Relaxed structures: amorphous SiO2/HfO2 with an oxide layer of 75% In and 25% Po

Each slab has the added oxide between SiO2 below and HfO2 above. Learned potentials melted, quenched and relaxed it. DFT then relaxed only its middle, for up to 12 steps.

A slab (Hf24In6O109Po2Si24), relaxed in r2SCAN:
165
Lattice="10.5 0 0 0 10.5 0 0 0 29" pbc="T T F"
O 5.556 5.339 5.191
O 2.915 6.08 5.218
O 3.831 10.454 5.231
O 4.749 7.971 5.312
O 6.627 9.704 5.335
O 1.243 9.675 5.466
O 7.293 3.114 5.744
Si 4.431 6.442 5.697
O 9.223 9.119 5.734
Si 5.069 9.499 5.771
O 1.045 4.351 5.852
O 0.517 7.113 5.851
Si 2.395 0.167 6.029
O 1.891 1.73 6.084
Si 1.555 5.878 6.108
O 9.864 2.401 6.155
Si 6.113 4.17 6.19
Si 0.204 8.68 6.242
Si 7.862 9.688 6.412
Si 0.844 2.901 6.588
Si 8.362 2.306 6.721
O 4.822 3.277 6.662
O 8.015 0.734 6.9
O 4.457 6.346 7.311
O 5.171 9.845 7.37
O 6.718 4.893 7.529
O 2.683 10.059 7.516
O 7.599 8.615 7.627
O 1.917 5.953 7.689
O 0.293 8.938 7.849
Si 4.509 2.993 8.242
O 8.348 3.036 8.192
O 0.941 3.118 8.202
O 3.85 1.557 8.441
Si 3.371 5.82 8.374
Si 4.021 10.445 8.351
Si 7.117 3.914 8.772
O 3.652 4.265 8.791
O 5.885 2.929 9.089
Si 7.751 8.481 9.208
Si 0.083 9.4 9.387
O 7.268 7.013 9.636
O 10.087 0.426 9.71
Si 0.845 3.167 9.812
O 3.451 6.635 9.778
O 9.269 8.55 9.775
O 3.945 9.877 9.826
O 6.806 9.608 9.857
O 7.531 4.572 10.165
O 1.109 4.71 10.162
O 1.427 9.203 10.256
O 1.937 2.259 10.548
O 9.92 2.782 10.553
Si 7.963 6.028 10.693
O 9.56 6.133 10.795
Si 9.446 1.279 10.948
Si 2.838 9.622 10.979
O 7.817 1.19 11.057
Si 0.453 5.577 11.334
Si 7.037 10.227 11.326
Si 3.099 6.838 11.354
O 1.508 6.722 11.654
O 3.416 8.357 11.794
O 4.137 2.588 11.871
O 2.659 0.331 12.021
Si 2.641 1.967 11.987
O 5.698 0.139 12.052
O 7.436 6.294 12.184
O 7.979 9.306 12.216
O 3.843 5.836 12.38
O 9.919 0.847 12.456
O 0.279 4.719 12.695
Hf 5.713 1.965 12.786
O 6.782 3.624 13.043
In 5.749 5.433 13.086
O 1.961 2.576 13.301
In 7.956 7.908 13.693
Si 9.528 0.029 13.839
Po 9.137 4.26 13.788
O 9.873 8.919 13.966
O 9.227 6.205 14.386
O 6.132 7.061 14.354
O 4.936 1.646 14.527
O 8.144 0.407 14.625
O 4.609 4.56 14.654
Po 2.715 5.444 14.709
O 0.179 0.523 14.922
In 1.461 2.08 15.22
O 10.151 3.509 15.304
In 1.073 9.165 15.594
O 3.608 6.868 15.779
O 0.903 7.1 15.765
Hf 5.096 2.96 15.89
O 2.48 0.153 15.991
O 2.621 3.734 16.022
O 7.846 8.191 15.975
O 6.99 2.906 16.188
Hf 9.451 6.906 16.346
O 7.665 5.546 16.353
Hf 6.206 6.949 16.371
In 8.415 10.47 16.691
O 10.06 8.984 17.217
Hf 8.391 3.722 17.295
O 4.941 8.533 17.327
O 4.115 1.962 17.377
O 4.938 5.44 17.444
O 9.348 1.838 17.513
O 9.87 5.296 17.486
Hf 3.307 0.12 17.898
Hf 3.445 7.125 17.863
O 2.224 8.685 18.109
In 3.216 3.769 18.186
O 7.153 10.125 18.209
O 2.19 5.711 18.415
O 6.868 7.113 18.535
O 1.341 3.313 18.685
O 1.606 0.544 18.775
O 7.263 4.029 18.797
Hf 5.991 8.915 19.108
Hf 0.438 9.024 19.109
Hf 0.045 1.848 19.165
Hf 0.414 5.21 19.191
Hf 5.957 5.362 19.253
O 10.207 7.173 19.535
O 4.453 10.277 19.496
O 4.48 7.137 19.619
O 9.741 0.015 19.679
O 9.655 3.654 19.673
O 4.519 3.939 19.686
O 0.501 1.878 21.297
O 5.751 1.878 21.295
O 0.502 5.378 21.299
O 5.752 5.38 21.297
O 0.505 8.873 21.302
O 5.752 8.876 21.298
O 3.224 1.886 21.491
O 8.473 1.877 21.489
O 3.223 5.389 21.493
O 8.475 5.381 21.493
O 3.224 8.884 21.492
O 8.476 8.878 21.492
Hf 4.339 0.134 21.779
Hf 9.59 0.129 21.78
Hf 4.339 3.637 21.779
Hf 9.589 3.629 21.78
Hf 4.342 7.135 21.781
Hf 9.593 7.13 21.785
Hf 1.754 1.884 22.881
Hf 7.002 1.877 22.88
Hf 1.754 5.385 22.885
Hf 7.004 5.379 22.882
Hf 1.756 8.882 22.886
Hf 7.005 8.878 22.882
O 0.458 0.134 23.255
O 2.9 0.136 23.304
O 5.707 0.132 23.254
O 8.149 0.128 23.304
O 0.458 3.635 23.255
O 2.9 3.636 23.305
O 5.708 3.633 23.253
O 8.149 3.627 23.303
O 0.463 7.129 23.26
O 2.906 7.137 23.312
O 5.712 7.13 23.255
O 8.154 7.13 23.31

A slab (Hf24In6O109Po2Si24), relaxed in r2SCAN:
165
Lattice="10.5 0 0 0 10.5 0 0 0 29" pbc="T T F"
O 7.792 6.409 5.263
O 9.318 0.576 5.377
O 6.5 4.325 5.416
O 5.131 6.697 5.371
O 0.735 9.336 5.401
O 4.4 3.028 5.453
O 9.634 3.344 5.547
O 1.735 3.892 5.638
O 7.236 1.981 5.702
O 2.828 7.731 5.66
Si 6.416 5.857 5.838
O 10.344 5.91 5.754
Si 8.843 1.992 6.037
Si 5.953 2.95 6.018
O 9.013 8.357 6.017
Si 9.833 9.723 6.113
Si 0.259 4.372 6.157
Si 9.035 6.769 6.219
Si 2.049 9.017 6.258
Si 3.193 3.701 6.366
O 2.794 10.474 6.366
Si 3.943 6.858 6.474
O 3.531 5.275 6.847
O 3.059 2.506 7.489
O 6.294 5.914 7.467
O 9.304 1.963 7.606
O 5.747 2.725 7.607
Si 2.815 0.906 7.718
O 4.352 7.884 7.71
O 1.593 8.544 7.741
O 9.842 10.011 7.713
O 0.318 4.396 7.785
O 8.743 6.346 7.791
Si 10.226 0.905 8.44
O 1.346 0.961 8.409
O 3.918 0.04 8.604
Si 7.461 5.685 8.569
O 7.516 4.09 8.886
Si 4.239 8.943 8.949
Si 6.264 3.097 9.103
Si 0.535 4.925 9.316
O 1.245 6.417 9.302
Si 1.446 8.017 9.269
O 5.64 8.899 9.744
O 9.611 0.689 9.892
O 2.943 8.443 9.864
O 6.68 1.788 9.956
O 7.457 6.385 10.039
O 1.422 3.826 10.104
O 5.294 3.983 10.1
O 9.661 5.062 10.146
O 0.253 8.781 10.094
Si 9.636 9.795 10.746
O 8.139 9.161 10.891
Si 8.454 5.563 11.105
Si 6.497 9.059 11.134
Si 6.672 1.477 11.573
Si 5.865 4.155 11.642
O 7.481 4.362 11.646
Si 1.429 3.305 11.683
O 6.033 0.001 11.751
O 2.357 1.985 11.882
O 10.407 2.757 12.013
Po 2.418 10.278 12.011
O 5.976 7.903 12.117
O 10.289 10.463 12.115
O 8.145 1.473 12.181
O 5.733 2.636 12.277
O 5.159 5.362 12.432
O 9.024 6.315 12.382
O 1.799 8.441 12.55
O 1.847 4.574 12.583
Si 9.687 1.462 12.683
In 2.042 6.5 13.203
Si 5.454 6.796 13.223
O 3.506 10.45 13.614
O 3.979 7.203 13.834
O 9.883 1.399 14.237
In 9.229 5.496 14.242
O 6.614 6.669 14.314
O 0.551 6.509 14.569
O 6.648 1.349 14.965
Po 4.79 1.992 15.077
In 3.558 9.022 15.193
O 8.672 3.971 15.486
In 8.508 1.907 15.638
O 5.439 8.773 15.949
O 8.631 9.021 16.005
O 1.695 9.232 16.03
O 5.12 3.697 16.056
O 8.822 6.42 16.088
Hf 7.12 7.645 16.075
In 10.495 7.939 16.061
O 4.154 0.507 16.336
O 9.291 1.429 17.438
O 6.611 6.081 17.414
Hf 8.606 4.841 17.467
O 0.579 6.477 17.589
O 3.47 5.823 17.804
O 3.509 8.471 17.778
O 3.227 3.361 17.878
O 7.071 3.586 17.9
O 10.39 3.859 17.862
Hf 5.205 9.755 17.875
Hf 5.1 4.509 17.952
O 6.975 8.573 17.957
O 0 9.016 18.046
Hf 1.943 9.778 18.093
O 6.548 0.69 18.207
In 8.602 10.022 18.154
Hf 1.693 4.847 18.262
O 1.384 1.086 18.793
O 3.745 0.28 18.899
O 8.76 6.165 19.044
Hf 10.231 2.232 19.226
Hf 3.189 2.102 19.39
Hf 7.125 2.188 19.405
Hf 3.56 7.171 19.381
Hf 6.951 7.158 19.405
Hf 10.467 7.389 19.367
O 5.267 5.949 19.602
O 5.143 3.095 19.66
O 8.741 0.914 19.786
O 1.727 6.101 19.794
O 5.213 8.575 19.775
O 1.791 8.655 19.792
O 1.576 3.401 19.861
O 8.686 3.475 19.875
O 8.687 8.53 19.886
O 3.432 2.212 21.499
O 6.933 2.213 21.5
O 10.435 2.211 21.499
O 3.435 7.464 21.491
O 6.936 7.464 21.492
O 10.435 7.463 21.491
O 3.432 4.738 21.686
O 6.933 4.74 21.688
O 10.435 4.738 21.689
O 3.44 9.991 21.688
O 6.938 9.992 21.685
O 10.434 9.99 21.688
Hf 1.683 3.621 21.981
Hf 5.182 3.624 21.978
Hf 8.683 3.623 21.98
Hf 1.687 8.875 21.971
Hf 5.188 8.875 21.972
Hf 8.685 8.875 21.974
Hf 3.437 0.959 23.081
Hf 6.936 0.959 23.082
Hf 10.435 0.958 23.082
Hf 3.434 6.211 23.074
Hf 6.935 6.212 23.076
Hf 10.436 6.211 23.076
O 1.683 7.504 23.444
O 5.185 7.507 23.446
O 8.687 7.505 23.448
O 1.682 2.252 23.457
O 5.18 2.256 23.454
O 8.687 2.254 23.454
O 1.685 5.061 23.506
O 5.182 5.066 23.5
O 8.684 5.064 23.503
O 1.687 10.309 23.501
O 5.19 10.312 23.503
O 8.683 10.31 23.506

A slab (Hf24In6O109Po2Si24), relaxed in r2SCAN:
165
Lattice="10.5 0 0 0 10.5 0 0 0 29" pbc="T T F"
O 3.676 7.601 5.139
O 3.082 10.198 5.272
O 2.122 2.226 5.435
O 2.661 4.949 5.429
O 5.307 5.463 5.354
O 0.123 4.007 5.63
O 5.762 9.239 5.645
Si 3.829 6.07 5.736
Si 4.127 9.036 5.818
O 0.396 0.261 5.863
O 7.866 4.524 5.887
O 7.292 7.121 5.879
O 8.358 9.813 5.942
Si 1.979 0.696 6.011
O 8.884 2.026 5.988
Si 1.704 3.715 5.992
Si 6.698 5.622 6.234
Si 9.169 3.607 6.312
Si 7.172 8.71 6.311
Si 9.377 0.523 6.441
O 3.804 6.419 7.318
O 4.008 9.13 7.434
O 2.336 0.606 7.606
O 1.901 3.538 7.594
O 6.119 5.39 7.786
O 9.402 3.874 7.898
O 7.287 8.563 7.945
O 9.405 0.626 8.068
O 8.967 6.445 8.181
Si 3.455 10.267 8.43
Si 4.685 5.792 8.51
Si 9.754 5.168 8.803
O 0.86 5.498 8.855
Si 8.414 7.812 8.856
O 4.608 0.813 8.952
Si 2.055 4.328 9.025
O 3.64 4.718 9.121
Si 8.712 0.014 9.392
O 9.376 9.007 9.4
O 7.073 10.377 9.56
O 2.87 9.527 9.741
O 5.096 6.698 9.775
Si 5.74 0.643 10.102
O 7.572 7.449 10.233
O 9.301 4.929 10.284
O 1.89 3.501 10.432
O 9.042 1.112 10.543
O 6.438 2.04 10.603
Si 6.277 6.732 10.912
O 6.871 5.247 11.278
Si 3.294 9.798 11.278
O 4.883 10.352 11.273
Si 7.875 1.881 11.378
Si 8.414 4.91 11.601
O 2.332 0.471 11.853
O 8.485 3.298 11.952
Si 2.315 3.686 12.033
O 5.568 7.276 12.255
O 3.169 8.571 12.292
O 2.212 5.271 12.36
O 3.805 3.226 12.571
O 9.185 5.894 12.629
O 7.573 1.064 12.732
O 1.315 2.619 12.875
In 3.683 6.592 12.871
Si 1.689 1.056 13.218
O 0.46 0.144 13.784
O 6.655 3.718 13.845
Si 9.137 6.674 14.065
O 9.664 8.233 14.104
Po 4.699 9.504 14.193
O 2.898 0.978 14.346
Po 8.107 2.348 14.27
Hf 4.788 3.409 14.295
O 7.625 6.388 14.516
O 4.19 5.271 14.634
O 3.762 7.815 14.811
O 6.539 9.064 14.838
Si 10.108 9.666 14.838
O 10.049 5.798 15.102
O 8.825 0.122 15.208
O 6.483 1.558 15.188
In 6.807 7.332 15.994
O 0.549 9.313 16.137
O 4.189 2.965 16.171
O 8.483 3.687 16.184
O 4.728 10.199 16.165
Si 9.734 4.77 16.313
In 3.544 6.273 16.348
Hf 7.105 0.084 16.434
In 3.172 1.106 16.361
O 0.641 4.041 16.549
O 8.133 8.677 16.856
O 5.286 7.079 17.316
O 9.142 5.55 17.635
O 8.263 1.251 17.673
O 5.923 1.959 17.928
O 3.074 4.936 17.942
O 2.738 10.166 17.927
O 2.489 7.446 18.046
O 2.63 2.186 18.077
Hf 7.696 3.199 18.112
O 6.103 4.572 18.131
Hf 1.006 8.986 18.11
Hf 4.438 3.31 18.3
In 4.425 8.795 18.326
O 6.346 9.76 18.282
In 1.067 3.488 18.441
O 9.957 10.206 18.566
Hf 8.429 8.842 18.775
O 9.557 3.263 18.924
O 10.178 7.643 18.985
Hf 9.46 5.818 19.58
Hf 2.864 6.089 19.649
O 7.691 7.165 19.558
Hf 2.626 0.796 19.748
Hf 6.086 0.819 19.691
Hf 9.434 1.293 19.723
Hf 6.104 5.939 19.664
O 4.51 7.231 19.836
O 4.367 2.02 19.902
O 0.951 5.095 19.937
O 0.904 1.885 19.955
O 7.578 2.169 19.995
O 4.339 4.685 20.113
O 7.796 4.751 20.147
O 1.394 9.655 20.092
O 4.392 9.992 20.134
O 7.915 10.136 20.228
O 2.65 0.632 21.8
O 6.15 0.635 21.794
O 9.641 0.634 21.797
O 2.652 5.884 21.805
O 6.154 5.886 21.806
O 9.643 5.885 21.808
O 2.654 3.355 21.993
O 6.151 3.358 21.998
O 9.649 3.358 21.996
O 2.653 8.605 21.996
O 6.156 8.604 21.999
O 9.652 8.604 21.996
Hf 0.903 4.471 22.285
Hf 4.403 4.471 22.287
Hf 7.901 4.474 22.29
Hf 0.902 9.719 22.281
Hf 4.405 9.719 22.28
Hf 7.902 9.72 22.28
Hf 2.652 1.882 23.383
Hf 6.151 1.88 23.383
Hf 9.649 1.884 23.382
Hf 2.653 7.134 23.388
Hf 6.154 7.133 23.393
Hf 9.652 7.135 23.392
O 0.895 0.587 23.753
O 4.404 0.584 23.753
O 7.897 0.587 23.754
O 0.903 3.028 23.805
O 4.4 3.027 23.812
O 7.9 3.029 23.812
O 0.903 5.837 23.76
O 4.403 5.837 23.762
O 7.9 5.838 23.77
O 0.903 8.28 23.811
O 4.403 8.279 23.81
O 7.905 8.282 23.815

A slab (Hf24In6O109Po2Si24), relaxed in r2SCAN:
165
Lattice="10.5 0 0 0 10.5 0 0 0 29" pbc="T T F"
O 2.317 4.683 5.13
O 4.77 3.497 5.323
O 10.159 4.002 5.292
O 4.715 6.122 5.401
O 7.372 3.883 5.682
Si 3.841 4.795 5.722
O 1.594 2.268 5.904
Si 1.159 3.825 5.918
O 6.919 7.622 5.934
O 6.469 1.469 6.156
Si 6.066 3.047 6.206
Si 8.874 3.632 6.244
O 2.811 0.039 6.276
O 8.157 9.908 6.277
Si 5.41 7.195 6.41
O 8.982 2.022 6.537
O 4.389 8.449 6.479
O 9.612 7.793 6.691
Si 7.846 0.887 6.833
Si 8.081 8.376 6.818
Si 2.26 1.358 7.052
Si 3.17 9.232 7.169
O 3.602 4.779 7.321
O 1.856 8.238 7.336
O 1.033 4.197 7.505
O 8.996 4.578 7.566
O 5.712 3.369 7.778
Si 0.318 7.854 7.811
O 3.384 2.216 7.865
O 5.585 6.609 7.925
O 1.217 0.791 8.155
Si 4.162 3.597 8.264
O 7.768 0.681 8.418
Si 10.361 4.846 8.419
O 7.567 8.204 8.377
O 3.718 9.927 8.546
O 0.245 6.421 8.585
O 10.392 9.069 8.788
Si 6.382 7.382 9.144
Si 0.753 10.323 9.367
O 10.19 4.028 9.768
O 4.007 4.051 9.785
O 5.778 0.391 9.862
Si 7.35 0.639 9.953
O 5.266 8.321 9.952
Si 4.573 9.847 9.961
O 7.075 6.311 10.133
O 1.882 9.54 10.252
O 10.373 0.575 10.507
O 7.613 2.091 10.604
In 3.037 5.536 10.63
O 1.685 6.941 10.594
O 8.09 9.981 10.857
Si 10.199 4.309 11.348
Si 1.509 8.36 11.328
O 3.936 10.386 11.39
O 1.314 4.18 11.616
O 9.349 5.674 11.582
Si 7.689 5.887 11.597
Si 9.563 10.096 11.583
O 10.456 8.713 11.746
O 7.17 4.361 11.926
Si 7.772 2.853 12.007
O 3.277 2.309 12.18
O 9.451 3.105 12.184
O 2.662 8.375 12.486
O 3.48 4.97 12.606
O 7.188 6.986 12.619
Si 3.395 0.739 12.689
Si 2.524 3.666 12.655
O 9.375 0.25 13.032
O 7.158 2.077 13.248
O 1.972 0.486 13.497
In 0.116 1.63 13.872
O 4.371 0.484 13.986
O 1.66 3.307 13.966
O 1.369 6.461 13.991
Po 3.155 7.244 14.096
In 6.475 0.463 14.357
In 7.041 7.202 14.64
O 8.678 5.977 15.028
O 9.474 2.82 15.128
O 6.41 9.062 15.115
O 2.644 8.737 15.29
Po 7.861 3.904 15.41
O 5.864 5.671 15.384
In 0.024 6.873 15.454
Hf 2.716 0.221 15.697
O 1.015 1.441 15.818
O 6.578 1.849 15.9
Hf 1.915 3.571 15.959
O 3.369 4.835 16.083
O 3.536 2.074 16.329
O 0.472 4.988 16.253
O 10.359 8.584 16.517
Hf 4.989 5.389 17.128
O 4.181 10.228 17.226
O 8.469 4.266 17.33
Hf 5.291 1.598 17.411
O 4.019 7.176 17.504
O 1.715 10.349 17.567
O 6.546 6.968 17.656
In 0.16 1.251 17.839
O 5.875 3.564 17.755
O 1.246 6.932 17.825
O 6.582 10.394 17.785
O 1.189 3.309 17.917
Hf 5.396 8.675 17.965
Hf 10.468 5.212 18.217
Si 0.103 8.404 18.15
O 9.512 7.168 18.557
O 9.642 9.777 18.597
O 8.873 1.834 18.682
O 3.686 5.015 18.913
O 3.854 1.724 19.078
Hf 7.561 3.478 19.1
Hf 2.751 6.904 19.124
Hf 7.889 0.085 19.24
Hf 2.804 10.43 19.204
Hf 2.645 3.332 19.334
Hf 7.702 6.691 19.284
O 1.239 8.64 19.53
O 3.954 8.72 19.46
O 8.974 4.943 19.567
O 1.353 1.516 19.734
O 6.568 1.688 19.684
O 1.314 5.149 19.745
O 6.451 5.162 19.739
O 6.788 8.62 19.651
O 2.462 3.387 21.346
O 7.713 3.384 21.35
O 2.458 6.894 21.344
O 7.71 6.883 21.349
O 2.465 10.385 21.342
O 7.716 10.378 21.35
O 5.19 3.385 21.544
O 10.437 3.387 21.538
O 5.185 6.885 21.541
O 10.434 6.888 21.538
O 5.19 10.385 21.543
O 10.439 10.386 21.537
Hf 1.055 1.636 21.828
Hf 6.305 1.634 21.836
Hf 1.051 5.139 21.829
Hf 6.302 5.137 21.834
Hf 1.054 8.637 21.826
Hf 6.303 8.635 21.834
Hf 3.718 3.384 22.931
Hf 8.97 3.384 22.931
Hf 3.715 6.886 22.929
Hf 8.968 6.885 22.93
Hf 3.718 10.384 22.928
Hf 8.973 10.382 22.93
O 2.426 1.637 23.299
O 7.679 1.637 23.305
O 2.422 5.141 23.3
O 7.676 5.137 23.304
O 2.425 8.641 23.3
O 7.676 8.634 23.307
O 4.866 1.634 23.356
O 10.119 1.634 23.351
O 4.863 5.136 23.357
O 10.116 5.136 23.353
O 4.866 8.633 23.356
O 10.118 8.635 23.353

A slab (Hf24In6O109Po2Si24), relaxed in r2SCAN:
165
Lattice="10.5 0 0 0 10.5 0 0 0 29" pbc="T T F"
O 1.498 8.148 5.064
O 4.139 8.991 5.194
O 9.318 9.075 5.166
O 6.758 9.815 5.433
O 3.448 6.298 5.484
Si 2.994 7.885 5.667
Si 0.307 8.926 5.855
O 0.81 10.486 5.958
Si 5.265 9.789 6.12
Si 8.231 9.89 6.092
O 5.073 0.924 6.294
O 8.931 0.849 6.484
O 4.364 3.748 6.525
O 0.397 2.699 6.736
Si 3.603 5.219 6.745
Si 0.012 1.104 6.847
Si 4.455 2.186 7.131
O 2.082 4.79 7.175
O 2.952 1.601 7.33
O 2.825 8.132 7.275
O 10.45 8.149 7.274
O 5.263 8.869 7.497
O 8.076 9.159 7.525
Si 1.056 3.74 7.845
O 4.382 6.175 7.853
O 8.307 6.559 7.944
Si 4.171 7.804 8.133
Si 9.045 8.014 8.103
O 0.596 0.721 8.345
O 5.297 2.321 8.53
O 6.665 4.502 8.645
Si 2.056 1.378 8.663
O 10.365 4.466 8.652
O 1.735 2.904 9.076
Si 7.505 5.771 9.071
Si 5.433 3.738 9.38
O 3.983 4.392 9.566
O 6.483 6.864 9.574
O 4.258 8.031 9.748
O 9.049 8.304 9.744
O 2.725 0.527 9.891
O 8.807 2.68 9.979
Si 9.586 4.088 10.019
O 8.536 5.342 10.257
Si 5.611 7.701 10.6
O 5.988 3.754 10.903
O 6.6 8.959 10.924
Si 8.227 8.776 11.076
Si 2.461 0.08 11.447
In 7.39 2.342 11.389
O -0.001 4.1 11.393
In 3.934 4.98 11.515
O 8.792 10.259 11.492
O 0.885 0.363 11.741
O 2.79 9.044 11.819
O 5.443 6.684 11.881
O 2.546 6.342 11.973
O 5.878 1.323 12.155
Si 9.954 0.413 12.421
O 8.388 7.745 12.37
O 3.316 0.982 12.481
O 9.523 1.96 12.697
Si 9.727 3.588 12.711
O 8.158 4.04 12.725
Si 2.357 7.723 12.736
O 4.095 3.481 12.847
In 7.229 5.927 12.826
Si 4.576 1.966 12.87
O 0.848 7.96 13.184
O 9.836 10.219 13.888
O 10.467 4.057 14.059
O 3.377 7.774 14.063
In 9.647 8.077 14.17
O 4.879 1.632 14.463
O 6.116 5.579 14.553
O 8.767 6.155 14.579
O 7.484 1.065 14.969
Po 4.035 9.696 15.09
Si 9.885 5.09 15.16
In 4.311 6.278 15.367
Si 6.018 1.517 15.621
O 0.528 6.117 15.634
O 2.845 4.808 15.673
O 5.234 8.244 15.85
Po 9.216 0.541 15.895
O 9.045 9.01 16.069
O 9.141 4.257 16.341
In 7.186 5.366 16.315
O 2.467 9.726 16.3
O 6.104 2.936 16.404
O 5.433 0.249 16.454
Si 1.837 5.705 16.531
O 2.707 7.024 16.908
O 5.419 6.195 17.282
O 8.251 1.425 17.63
O 7.841 6.95 17.733
O 1.166 4.89 17.821
Hf 5.861 8.247 17.838
O 0.521 2.262 18.039
Hf 2.086 8.669 18.043
O 0.313 9.952 17.989
O 3.876 1.906 18.108
O 0.438 7.396 18.081
O 7.417 4.261 18.239
O 7.438 9.473 18.176
Hf 9.221 3.151 18.328
Hf 5.519 3.264 18.32
O 3.886 4.44 18.295
O 4.117 9.164 18.343
Hf 9.249 8.453 18.354
Hf 2.306 3.153 18.573
Hf 4.069 0.406 19.546
O 5.953 1.769 19.523
Hf 7.527 0.486 19.563
Hf 0.468 0.714 19.604
Hf 4.135 5.949 19.602
Hf 7.539 5.88 19.571
Hf 0.627 6.012 19.593
O 2.446 7.055 19.595
O 5.832 7.12 19.623
O 9.451 4.54 19.838
O 9.192 1.84 19.891
O 9.221 7.053 19.886
O 2.186 9.787 19.889
O 2.218 1.754 19.975
O 9.285 9.755 20.023
O 2.151 4.508 20.114
O 5.753 4.559 20.061
O 5.794 9.87 20.116
O 0.531 0.424 21.694
O 4.016 0.416 21.689
O 7.535 0.418 21.694
O 0.532 5.673 21.689
O 4.032 5.669 21.692
O 7.514 5.672 21.694
O 4.025 3.14 21.875
O 7.52 3.146 21.881
O 0.526 3.15 21.891
O 0.531 8.396 21.881
O 4.029 8.392 21.883
O 7.532 8.396 21.891
Hf 2.279 4.263 22.172
Hf 5.771 4.266 22.176
Hf 9.273 4.261 22.174
Hf 2.279 9.514 22.174
Hf 5.779 9.507 22.173
Hf 9.282 9.515 22.18
Hf 0.527 1.677 23.278
Hf 4.023 1.676 23.27
Hf 7.523 1.679 23.272
Hf 0.531 6.929 23.272
Hf 4.028 6.926 23.276
Hf 7.527 6.925 23.278
O 2.275 0.385 23.65
O 5.773 0.385 23.636
O 2.28 5.636 23.644
O 9.276 5.636 23.64
O 9.281 0.387 23.651
O 2.28 2.828 23.701
O 5.77 2.826 23.701
O 9.269 2.826 23.7
O 5.773 5.634 23.654
O 2.278 8.078 23.702
O 5.777 8.076 23.703
O 9.283 8.076 23.703

A slab (Hf24In6O109Po2Si24), relaxed in r2SCAN:
165
Lattice="10.5 0 0 0 10.5 0 0 0 29" pbc="T T F"
O 9.98 6.447 5.063
O 8.835 9.25 5.083
O 1.002 4.284 5.409
O 8.344 1.584 5.49
Si 9.176 7.733 5.701
O 3.7 4.014 5.826
O 8.813 4.104 5.804
O 4.013 0.08 5.864
O 2.123 1.965 5.93
Si 10.143 5.045 5.903
O 7.734 7.048 5.893
O 5.351 8.254 5.857
Si 8.335 0.041 6.012
O 6.27 3.27 6.075
Si 2.203 3.553 6.235
Si 7.845 2.907 6.325
O 1.362 9.98 6.288
O 5.545 5.747 6.445
O 6.756 10.362 6.352
Si 2.582 0.539 6.517
Si 5.262 9.753 6.481
Si 5.084 4.227 6.643
Si 6.294 7.138 6.574
O 10.095 8.07 6.998
O 9.394 0.018 7.268
Si 0.196 9.522 7.353
O 10.331 5.324 7.505
O 1.98 3.914 7.823
O 7.871 2.614 7.941
O 2.798 0.661 8.116
O 6.611 7.559 8.122
O 4.989 9.603 8.068
O 4.756 4.007 8.212
Si 0.583 4.335 8.552
O 10.26 2.956 8.725
O 0.914 9.46 8.802
Si 5.56 8.413 9.003
Si 8.742 2.883 9.29
O 4.284 7.471 9.39
Si 2.111 10.381 9.4
Si 4.839 4.427 9.754
O 0.836 5.19 9.861
O 8.251 4.305 9.958
O 5.927 5.657 10.015
O 6.218 9.075 10.329
O 3.072 9.443 10.326
O 3.393 4.662 10.394
O 1.482 0.83 10.534
O 8.765 1.89 10.564
O 5.788 3.408 10.678
Si 3.504 7.942 10.734
Si 6.917 4.632 10.811
Si 2.032 5.379 10.904
O 2.292 6.962 11.098
Si 5.861 8.99 11.913
O 0.013 9.488 11.941
Si 0.986 0.274 12.017
O 4.587 7.943 11.976
Si 9.156 1.99 12.159
O 1.463 4.68 12.226
O 7.171 5.191 12.313
O 0.172 1.594 12.527
O 5.31 10.325 12.689
O 9.007 3.493 12.762
O 7.215 8.691 12.768
O 8.184 0.961 12.883
O 2.276 0.077 12.988
O 3.128 2.883 13.233
In 9.402 8.313 13.167
Si 8.337 4.803 13.419
Si 2.297 4.225 13.531
O 9.348 6.1 13.542
Hf 3.815 1.145 13.65
O 3.338 5.468 13.697
Hf 7 0.063 14.109
O 5.694 1.679 14.232
Po 5.042 6.017 14.638
O 0.544 8.117 14.602
O 1.167 4.115 14.705
O 7.664 4.487 14.872
O 8.59 9.276 14.92
In 0.156 6.226 15.313
O 5.989 9.113 15.343
O 3.786 7.332 15.505
O 3.351 1.212 15.618
In 6.32 2.907 15.728
O 7.634 1.078 15.849
O 4.857 4.438 15.787
In 0.077 9.506 16.07
O 8.819 6.867 16.289
O 0.032 1.039 16.381
In 0.916 3.107 16.518
Hf 7.581 8.425 16.511
Po 4.189 9.036 16.57
O 6.282 6.68 16.777
O 0.939 5.36 16.992
Si 3.643 1.687 17.161
In 7.837 5.274 17.288
O 5.174 2.102 17.432
O 7.559 3.174 17.434
Hf 8.695 1.3 17.486
O 2.69 2.94 17.624
O 0.605 8.144 17.645
O 8.906 9.631 17.637
O 5.888 8.869 17.873
O 3.154 0.404 18.039
O 10.02 2.883 18.028
O 3.419 7.784 18.011
Hf 1.708 6.575 18.448
Hf 5.138 6.572 18.599
O 3.497 5.483 18.849
O 7.214 0.827 18.922
O 6.184 4.859 18.853
O 9.022 5.622 18.943
Hf 6.411 2.865 19.232
Hf 10.095 8.769 19.432
Hf 2.875 3.734 19.644
O 1.2 4.858 19.632
Hf 9.833 4.071 19.652
O 0.851 10.216 19.698
Hf 6.352 9.594 19.778
Hf 2.692 0.322 20.036
O 8.165 8.421 20.032
O 1.644 2.199 20.145
O 4.571 2.672 20.1
O 8.229 2.866 20.145
O 1.016 7.502 20.104
O 5.192 7.709 20.148
O 4.665 10.445 20.188
O 2.972 3.85 21.777
O 6.477 3.854 21.78
O 9.974 3.851 21.774
O 2.987 9.104 21.785
O 6.483 9.105 21.79
O 9.978 9.101 21.787
O 2.978 1.328 21.975
O 6.479 1.331 21.981
O 9.979 1.327 21.968
O 2.978 6.58 21.972
O 6.478 6.581 21.98
O 9.979 6.58 21.973
Hf 1.228 2.445 22.259
Hf 4.728 2.446 22.266
Hf 8.23 2.446 22.262
Hf 1.229 7.696 22.267
Hf 4.73 7.697 22.271
Hf 8.23 7.699 22.272
Hf 2.975 5.11 23.359
Hf 6.477 5.111 23.364
Hf 9.976 5.109 23.357
Hf 2.98 10.362 23.366
Hf 6.48 10.363 23.371
Hf 9.981 10.364 23.364
O 1.225 3.82 23.727
O 4.726 3.82 23.733
O 8.227 3.822 23.731
O 1.232 9.071 23.736
O 4.73 9.073 23.741
O 8.23 9.072 23.744
O 1.227 1.014 23.79
O 4.727 1.013 23.795
O 8.233 1.014 23.792
O 1.227 6.26 23.788
O 4.724 6.26 23.795
O 8.229 6.261 23.792
